Relaxed structures: amorphous Si45Al42Hf13 oxide

A learned potential made each cell by melting and quenching, and DFT then relaxed it at 0 K.

A cell of the glass, with its volume free (Al14Hf5O63Si16), relaxed in r2SCAN+rVV10:
98
Lattice="10.5405 0 0 0 10.5405 0 0 0 10.5405" pbc="T T T"
O 3.838 3.693 0.023
O 2.689 7.352 0.146
Al 0.093 10.534 0.074
O 1.849 9.979 0.151
O 8.845 0.946 0.38
O 1.036 5.179 0.76
O 5.822 7.648 0.947
O 3.674 1.24 0.962
Al 4.098 8.138 1.023
O 9.882 9.418 1.144
Si 3.803 2.816 1.377
Si 2.707 0.016 1.484
Si 9.894 7.894 1.513
O 10.071 2.703 1.633
Al 1.95 6.496 1.595
Si 8.951 1.592 1.943
O 8.53 7.274 1.994
O 5.188 3.245 2.071
O 3.672 9.449 2.063
O 7.497 2.193 2.184
O 0.704 7.518 2.215
O 2.57 3.171 2.285
O 1.511 0.505 2.412
O 3.554 6.914 2.398
Al 6.891 7.562 2.434
Hf 0.761 3.737 2.735
O 9.359 0.625 3.149
Si 6.228 2.549 3.064
O 1.803 5.487 3.311
O 6.809 8.954 3.467
O 9.748 4.787 3.554
O 6.457 6.314 3.552
Al 0.449 0.55 3.766
Si 3.115 6.272 3.831
O 5.555 1.367 3.874
O 6.637 3.726 4.165
O 4.221 5.141 4.169
O 0.656 2.311 4.285
Si 5.818 5.142 4.346
O 0.656 9.677 4.88
Si 9.709 5.494 4.952
O 2.657 7.312 5.017
Si 6.883 8.969 5.045
O 3.515 0.077 5.315
O 10.375 6.935 5.293
O 8.231 5.416 5.634
O 6.96 10.501 5.616
O 5.531 8.294 5.743
Hf 5.1 1.151 5.758
O 8.081 8.079 5.767
Al 0.061 2.794 5.867
O 4.106 2.875 5.943
Hf 2.377 9.219 5.888
O 8.856 2.604 5.973
O 0.229 4.607 5.99
O 5.806 5.004 6.045
Al 9.945 8.643 5.955
Al 7.457 3.766 6.297
Al 8.033 1.038 6.567
Si 4.368 4.294 6.64
O 3.106 5.266 6.568
O 9.378 10.235 6.614
O 6.61 2.228 6.737
Hf 1.421 6.203 6.681
O 0.667 1.64 6.991
Al 7.731 6.588 7.006
O 0.966 8.187 7.069
Si 5.158 8.454 7.324
O 3.573 8.048 7.498
O 5.304 10.06 7.642
O 7.662 4.817 7.812
O 2.202 10.286 7.835
O 9.133 7.237 7.899
Al 10.195 0.472 7.997
O 6.214 7.396 8.086
O 4.762 4.092 8.206
Al 1.933 1.531 8.293
O 8.498 1.094 8.367
O 2.189 3.296 8.47
O 1.226 6.149 8.699
O 3.839 1.569 8.813
Si 3.681 3.232 9.047
Hf 2.294 8.644 9.105
O 10.321 9.407 9.077
Si 9.279 8.141 9.222
Al 4.898 0.189 9.272
O 0.536 1.206 9.41
Si 8.02 4.569 9.393
O 9.655 4.659 9.511
Si 7.752 1.487 9.778
O 7.878 8.567 9.816
O 7.598 3.093 9.86
Si 0.303 5.635 9.932
Al 6.653 7.337 9.943
O 4.199 9.198 9.876
O 6.342 0.794 9.967
O 7.302 5.76 10.165
O 10.089 7.156 10.373

A cell of the glass, with its volume free (Al16Hf4O64Si16), relaxed in r2SCAN+rVV10:
100
Lattice="10.8759 0 0 0 10.8759 0 0 0 10.8759" pbc="T T T"
O 7.485 5.752 0.037
Al 8.789 6.996 0.057
Hf 5.729 6.928 0.18
Si 1.15 4.238 0.273
O 8.625 10.507 0.392
Si 2.647 1.695 0.546
O 1.332 2.619 0.47
O 7.604 3.221 0.511
O 2.55 4.958 0.572
Al 4.128 4.351 0.761
O 4.722 8.491 0.944
O 10.732 4.79 1.032
O 3.872 2.611 1.229
O 0.312 9.59 1.288
O 2.41 0.403 1.463
O 4.86 5.678 1.745
O 6.449 10.224 1.716
O 9.246 7.001 1.754
Al 8.164 10.805 2.097
Si 7.663 2.987 2.155
Si 1.162 10.538 2.217
Si 5.5 8.945 2.298
O 6.558 7.699 2.445
O 8.303 1.56 2.488
O 6.136 3.063 2.637
O 0.244 0.823 2.871
Hf 10.249 5.469 2.854
Al 4.56 2.499 2.975
O 8.528 4.122 2.995
O 8.751 9.47 3.034
Al 8.191 7.699 3.101
O 1.01 6.646 3.239
O 1.219 3.698 3.262
Si 4.814 5.463 3.374
O 1.91 9.607 3.366
O 3.861 4.109 3.515
O 4.271 0.988 3.631
O 4.639 9.126 3.664
Al 0.85 2.113 3.826
O 6.206 5.44 4.065
O 8.817 6.359 4.076
O 3.8 6.52 4.114
Al 1.07 8.165 4.168
Al 3.305 10.611 4.299
Hf 2.042 5.142 4.469
Al 7.773 5.04 4.594
Al 9.09 9.549 4.761
O 2.032 1.104 4.854
O 10.863 4.987 4.983
O 7.706 8.417 5.018
O 10.59 8.786 4.982
Al 3.888 8.082 5.094
O 8.535 0.153 5.494
O 0.099 2.342 5.518
O 1.989 7.314 5.533
O 8.268 3.684 5.716
O 3.197 9.58 5.679
Al 10.025 3.798 5.943
O 2.768 4.236 6.086
Si 1.198 1.311 6.228
O 7.305 5.805 6.425
O 4.926 7.622 6.531
O 5.436 3.857 6.552
O 0.357 0.06 6.727
Hf 7.04 7.71 6.68
Si 7.919 0.148 6.944
Al 7.08 4.138 7.071
Si 4.002 4.215 7.164
Al 1.473 7.801 7.151
O 6.628 9.918 7.213
O 6.979 1.351 7.546
O 1.986 1.743 7.534
O 10.124 4.035 7.633
O 4.386 0.657 7.784
O 8.623 7.856 7.818
O 3.888 5.642 7.898
O 0.325 6.516 7.852
O 0.131 8.795 7.885
Si 4.2 7.201 7.993
O 9.029 10.63 8.049
Si 10.629 10.402 8.098
Si 5.879 0.242 8.165
O 2.831 7.996 8.182
Si 3.312 1.686 8.444
O 3.809 3.2 8.436
Si 10.684 5.101 8.635
Si 9.991 7.573 8.593
O 7.365 4.026 8.789
O 5.338 7.395 9.121
O 9.589 6.057 9.445
O 0.924 4.468 9.548
O 0.196 10.799 9.565
O 6.087 10.739 9.689
O 3.092 1.212 9.957
O 9.915 8.271 10.109
Si 7.004 4.287 10.317
O 5.382 4.619 10.445
O 7.347 8.166 10.743
Al 7.001 9.878 10.846
Al 10.222 9.895 10.799

A cell of the glass, with its volume free (Al14Hf5O63Si16), relaxed in r2SCAN+rVV10:
98
Lattice="10.7525 0 0 0 10.7525 0 0 0 10.7525" pbc="T T T"
O 8.414 5.596 0.017
O 2.946 7.607 0.035
Al 7.199 1.646 0.096
Hf 9.162 7.422 0.134
O 0.488 6.568 0.234
Si 5.812 8.181 0.281
O 7.404 8.361 0.352
O 8.563 0.748 0.468
O 4.327 4.211 0.5
Al 3.902 5.977 0.467
O 6.888 3.405 0.612
O 0.422 1.442 0.797
Al 10.008 0.018 0.945
Al 4.279 0.562 0.933
O 4.88 9.47 0.879
Si 8.079 4.43 1.039
O 5.313 6.844 1.019
O 2.546 10.548 0.995
O 9.287 3.36 1.133
Al 3.159 8.921 1.117
O 5.853 1.321 1.16
Al 2.762 3.656 1.349
O 0.967 4.075 1.301
Al 5.278 3.073 1.47
Si 10.707 2.835 1.577
O 3.661 2.128 1.67
Al 1.086 5.876 1.805
O 2.845 5.544 1.857
O 9.64 7.514 2.047
O 7.73 5.001 2.5
O 10.265 10.095 2.62
O 2.795 8.298 2.672
Si 9.41 8.73 3.037
O 5.313 4.236 3.122
O 0.066 2.533 3.154
O 2.505 3.554 3.333
O 7.878 8.921 3.391
O 0.871 6.189 3.503
Si 6.736 4.915 3.761
Al 3.707 4.698 3.964
Si 1.404 2.612 4.101
Si 3.496 8.035 4.072
O 4.931 8.752 4.235
O 1.81 1.043 4.31
O 10.333 8.349 4.37
O 6.531 6.375 4.462
O 3.767 6.446 4.609
Hf 0.812 10.14 4.569
Si 10.72 6.717 4.718
O 9.375 5.896 4.812
Hf 6.761 8.349 4.915
O 7.304 4.029 4.991
O 2.345 8.641 5.09
O 9.971 0.26 5.305
O 1.068 3.407 5.436
O 3.883 3.932 5.544
O 7.581 9.935 5.891
O 0.676 7.019 6.161
Hf 8.235 5.203 6.331
Si 8.796 0.1 6.39
Al 4.455 6.619 6.367
O 8.161 7.361 6.603
O 5.606 7.911 6.72
O 1.184 9.774 6.682
Si 1.752 8.106 6.786
O 5.736 2.492 6.91
Si 0.409 3.409 6.916
Si 4.764 3.862 6.855
O 9.886 4.35 6.899
O 8.223 1.468 7.012
O 5.427 5.318 7.005
O 2.927 1.252 7.209
O 3.103 7.3 7.181
O 0.194 1.878 7.363
Al 1.373 0.631 7.513
O 9.487 9.82 7.597
Si 7.213 2.466 7.771
Si 8.52 8.418 7.767
O 4.902 10.103 7.848
O 7.607 3.979 7.912
O 1.464 4.145 7.922
Si 5.682 8.751 8.119
Hf 4.53 1.195 8.224
O 3.982 3.497 8.292
O 7.231 9.089 8.419
O 1.23 8.102 8.499
O 9.492 7.764 8.872
Si 2.575 3.946 9.048
Al 0.024 9.365 9.004
O 6.643 1.711 9.128
O 1.119 0.078 9.178
O 5.267 7.979 9.47
O 2.757 5.454 9.682
Al 1.723 6.931 9.756
O 3.783 0.918 9.993
O 2.17 2.858 10.181
Al 1.958 1.017 10.489
O 10.286 9.354 10.694

A cell of the glass, with its volume free (Al16Hf4O64Si16), relaxed in r2SCAN+rVV10:
100
Lattice="11.1016 0 0 0 11.1016 0 0 0 11.1016" pbc="T T T"
O 7.073 10.632 0.106
Si 9.945 7.413 0.189
O 9.005 8.678 0.337
O 1.162 10.32 0.324
Si 2.791 6.616 0.391
O 6.561 7.623 0.523
O 2.709 8.232 0.461
Al 1.853 0.72 0.723
O 6.258 1.938 0.712
O 0.263 7.775 0.812
O 5.703 4.83 0.896
O 3.548 0.839 1.136
Si 1.376 8.933 1.074
Al 9.461 4.496 1.212
O 9.173 6.304 1.241
Si 6.815 0.537 1.276
Al 1.227 3.064 1.56
O 7.878 4.005 1.748
O 10.968 4.043 1.776
Al 7.715 7.241 1.859
O 2.915 6.224 1.956
O 2.8 3.608 2.118
O 1.041 1.355 2.212
O 7.96 0.974 2.385
O 5.698 11.036 2.369
Si 4.333 0.857 2.517
Al 6.367 4.586 2.65
O 7.938 8.7 2.685
O 1.49 9.166 2.688
Si 3.144 4.947 2.928
O 6.882 6.262 3.068
O 5.076 2.063 3.426
O 4.705 5.214 3.436
O 3.278 0.382 3.682
O 10.234 9.344 3.729
Al 1.538 0.79 3.758
Hf 7.013 1.341 4.029
Si 8.706 9.058 4.007
O 6.914 3.547 4.123
Si 0.703 9.145 4.125
O 2.142 4.931 4.231
Al 5.582 6.77 4.191
O 5.578 8.546 4.363
O 7.74 10.301 4.611
O 1.756 2.237 4.699
O 1.001 10.615 4.805
O 8.613 7.83 5.086
O 1.053 7.948 5.086
O 5.579 0.166 5.167
Si 6.23 9.755 5.191
Si 1.784 3.759 5.3
O 8.583 2.264 5.359
O 8.603 5.183 5.406
Hf 3.871 1.453 5.466
Si 7.841 3.766 5.458
O 5.595 6.21 5.823
O 3.222 3.465 6.072
Si 8.99 6.627 6.071
O 0.56 4.071 6.254
O 2.896 0.286 6.484
O 3.319 7.439 6.502
O 10.192 0.113 6.649
O 10.455 6.576 6.682
O 6.622 9.295 6.683
O 7.001 3.656 6.833
Al 1.573 7.608 6.769
Al 8.993 1.253 6.944
Si 4.587 6.647 7
Hf 0.991 10.874 7.102
O 7.275 1.008 7.245
O 4.935 2.214 7.241
O 7.961 6.963 7.404
Al 3.94 3.622 7.64
Al 0.067 5.165 7.55
O 1.159 9.047 7.649
Si 6.514 2.329 7.704
Si 6.836 8.202 7.811
O 4.171 5.335 7.919
O 1.534 6.108 7.926
O 5.446 7.475 8.129
O 9.327 4.791 8.173
O 9.312 2.167 8.405
O 1.266 1.102 8.527
O 2.846 3.624 8.991
O 0.23 3.807 9.01
Al 8.458 6.123 8.974
Si 9.733 3.499 9.112
O 6.464 2.827 9.214
Al 2.694 5.466 9.158
O 7.484 8.679 9.157
Al 1.475 2.568 9.347
O 7.059 5.548 9.874
O 9.824 6.72 9.854
O 4.068 6.334 10.432
O 9.096 3.724 10.622
O 1.759 5.721 10.649
Al 7.444 9.029 10.83
Al 5.761 6.239 10.864
Hf 6.955 3.562 10.982
O 1.439 2.266 11.06

A cell of the glass, with its volume free (Al14Hf5O63Si16), relaxed in r2SCAN+rVV10:
98
Lattice="10.7846 0 0 0 10.7846 0 0 0 10.7846" pbc="T T T"
O 8.352 3.02 0.037
Si 6.845 5.872 0.12
O 2.262 0.331 0.21
Al 6.699 2.86 0.501
O 6.115 4.507 0.623
Al 2.79 7.409 0.57
O 9.717 8.204 0.556
O 3.217 5.707 0.841
O 10.664 1.723 0.853
O 4.168 2.925 1.437
Al 10.433 3.304 1.399
O 7.58 6.624 1.458
O 2.89 8.783 1.561
Si 2.766 10.363 1.59
O 4.211 0.364 1.652
O 1.128 4.345 1.77
Al 9.205 7.357 1.92
Al 4.118 4.685 1.972
O 6.484 2.095 2.112
O 10.29 6.215 2.534
Al 4.733 1.691 2.65
O 5.263 5.789 2.701
O 8.386 0.282 2.771
O 9.432 3.483 2.797
O 1.823 10.781 2.82
Si 0.811 5.41 3.001
O 5.845 8.737 3.091
Si 7.344 1.368 3.314
O 1.957 6.538 3.319
Hf 6.591 6.91 3.283
O 8.627 8.369 3.289
O 3.318 4.322 3.525
Si 8.937 9.911 3.815
O 5.992 0.558 3.86
O 10.468 10.246 4.058
Si 8.793 3.806 4.212
Si 5.47 9.789 4.22
Si 1.259 10.216 4.236
O 3.786 1.972 4.271
O 7.698 2.559 4.336
O 8.18 5.349 4.294
O 0.523 4.567 4.367
O 3.917 10.18 4.396
Si 2.346 7.283 4.724
O 1.607 8.715 4.659
Si 3.7 3.589 4.857
O 3.919 7.451 4.952
O 8.172 10.264 5.168
Si 3.472 0.659 5.327
O 1.858 0.476 5.377
O 5.195 3.859 5.379
O 6.421 6.659 5.371
O 5.904 9.176 5.677
O 9.386 3.569 5.815
Al 8.218 6.349 5.885
O 1.789 6.448 6.014
O 2.711 3.72 6.164
Al 5.889 5.129 6.238
Hf 0.643 4.909 6.316
O 9.943 6.305 6.343
Al 5.024 7.657 6.261
O 4.418 0.855 6.574
Al 7.443 9.557 6.555
O 8.205 7.967 6.773
O 7.521 4.974 6.882
Si 8.297 3.522 7.097
O 7.116 2.488 7.318
O 4.924 6.078 7.279
O 10.631 9.369 7.266
Al 9.895 7.802 7.357
O 4.689 8.388 7.844
O 2.391 9.682 7.922
O 6.962 10.521 7.869
Al 2.984 3.872 7.978
Hf 5.743 1.21 8.099
O 1.257 4.351 8.212
O 9.278 3.691 8.359
Si 0.844 10.035 8.351
O 4 2.571 8.584
O 0.651 0.802 8.737
Si 3.713 9.31 8.77
Al 4.493 6.667 8.933
O 10.186 7.113 8.903
O 3.357 5.249 9.108
O 4.377 10.685 9.332
O 3.46 8.016 9.811
O 0.68 9.249 9.783
Si 9.007 4.15 9.889
O 8.088 5.476 9.924
O 5.875 1.846 10.135
O 5.807 6.753 10.088
Si 10.76 7.861 10.196
O 2.075 2.809 10.326
Al 0.914 1.357 10.37
Hf 1.69 4.819 10.38
Hf 3.831 1.71 10.476
O 10.429 4.381 10.627
O 1.18 6.87 10.768

A cell of the glass, with its volume free (Al16Hf5O66Si16), relaxed in r2SCAN+rVV10:
103
Lattice="10.9353 0 0 0 10.9353 0 0 0 10.9353" pbc="T T T"
Si 2.468 8.979 0.082
Al 6.848 6.521 0.183
O 2.316 1.535 0.337
O 2.596 5.045 0.274
O 3.96 9.693 0.318
O 6.827 4.808 0.48
O 0.007 7.345 0.478
Si 9.432 7.903 0.643
O 1.363 10.058 0.603
Si 8.198 4.044 0.665
O 5.199 7.005 0.716
O 2.712 7.485 0.688
O 8.173 0.061 0.798
Al 9.307 1.35 0.82
O 7.86 2.459 0.931
Al 2.607 3.345 0.866
O 8.343 6.797 1.104
Al 5.014 8.637 1.44
O 5.346 1.05 1.482
Hf 1.232 6.151 1.559
O 6.653 9.042 1.645
O 1.021 4.022 1.773
O 9.295 4.43 1.779
O 9.299 8.995 2
Si 7.891 9.963 1.98
Al 6.866 1.529 2.1
O 3.654 3.499 2.271
O 9.923 1.786 2.444
Al 10.591 3.455 2.765
O 10.677 6.39 2.818
O 1.629 8.001 3.01
O 4.257 8.517 2.976
Al 9.022 5.732 3.143
O 3.152 6.022 3.09
O 7.545 0.165 3.152
O 6.895 2.64 3.453
Si 3.638 4.455 3.538
O 7.352 5.313 3.473
Si 3.11 7.629 3.589
Hf 10.641 8.439 3.603
O 10.698 10.344 4.012
Al 10.351 1.089 4.059
O 0.736 2.313 4.074
Si 6.627 4.096 4.146
O 9.852 4.342 4.159
O 8.913 7.331 4.183
O 5.054 4.463 4.307
O 2.524 4.121 4.655
O 5.319 1.197 5.175
Hf 7.266 1.206 5.166
Si 1.707 2.867 5.249
O 3.108 7.848 5.216
O 9.323 1.945 5.275
O 0.113 7.754 5.516
O 8.149 10.359 5.551
O 7.191 3.656 5.668
Al 9.665 3.668 5.787
Al 9.422 7.095 5.806
O 2.594 1.774 5.946
O 6.047 8.945 6.177
O 0.654 3.633 6.349
Al 1.664 7.552 6.263
Al 4.234 1.504 6.499
O 9.606 5.503 6.485
Si 7.528 9.36 6.599
Hf 4.182 9.141 6.746
O 1.886 5.999 6.925
O 8.483 8.058 6.921
Al 6.22 3.954 7.125
O 2 9.101 7.09
O 7.012 1.286 7.185
O 5.892 5.67 7.172
O 4.738 3.021 7.397
O 4.16 10.929 7.422
Si 1.398 4.616 7.565
O 9.213 3.614 7.726
Si 9.697 5.242 8.135
O 4.484 7.807 8.132
O 7.678 9.914 8.191
O 2.436 3.733 8.336
O 10.639 8.989 8.297
Si 5.469 6.548 8.441
Si 1.196 9.486 8.481
Si 7.205 0.527 8.585
O 0.248 4.965 8.639
O 6.863 3.615 8.718
Al 9.064 8.287 8.699
Al 4.046 3.748 8.904
O 9.128 6.493 8.884
Si 8.31 3.02 8.982
O 1.412 0.07 9.107
O 8.412 1.43 9.279
O 4.458 5.51 9.349
O 6.637 7.013 9.442
O 2.103 8.593 9.507
O 5.941 0.52 9.575
O 9.033 3.863 10.181
O 4.131 2.884 10.416
O 8.886 8.741 10.357
Si 1.153 0.539 10.676
Hf 4.462 0.925 10.783
O 10.69 1.24 10.791
Al 3.823 6.206 10.885
